Relaxed surfaces of HfFe6Ge6 (P6/mmm)

Miller indices refer to the conventional cell with roughly a = 5.0 Å, c = 8.0 Å. A slab's termination, or an adsorbate's site, needn't be the most stable one. Unless it was free, the lattice is the bulk crystal's, which may come from another functional.

A (0001) slab (6 Fe, 6 Ge and 1 Hf atoms, net moment 0.8 μB), relaxed in RPBE with the first 6 atoms held:
13
Lattice="5.1105 0 0 -2.5553 4.4258 0 0 0 21.8573" pbc="T T F"
Ge 2.555 1.475 6.112
Ge 0 2.951 6.112
Ge 0 0 7.526
Fe 2.555 0 8.296
Fe -1.278 2.213 8.296
Fe 1.278 2.213 8.296
Hf 0 0 10.343
Ge 2.555 1.475 10.336
Ge 0 2.951 10.336
Fe 2.555 0 12.36
Fe -1.278 2.213 12.36
Fe 1.278 2.213 12.36
Ge 0 0 13.144

A (0001) slab with CH3 added as an adsorbate (1 C, 6 Fe, 6 Ge, 3 H and 1 Hf atoms, net moment 0.4 μB), relaxed in RPBE with the first 7 atoms held:
17
Lattice="5.1105 0 0 -2.5553 4.4258 0 0 0 21.8573" pbc="T T F"
Ge 0 0 6.222
Fe 2.555 0 7.002
Fe -1.278 2.213 7.002
Fe 1.278 2.213 7.002
Hf 0 0 9.026
Ge 2.555 1.475 9.026
Ge 0 2.951 9.026
Fe -1.276 2.215 11.059
Fe 1.276 2.215 11.06
Fe 0 4.424 11.06
Ge 0 0.001 11.842
Ge 0 2.95 13.095
Ge 2.556 1.477 13.154
C 0.001 2.953 15.106
H 0.002 1.914 15.454
H -0.9 3.472 15.452
H 0.9 3.475 15.451
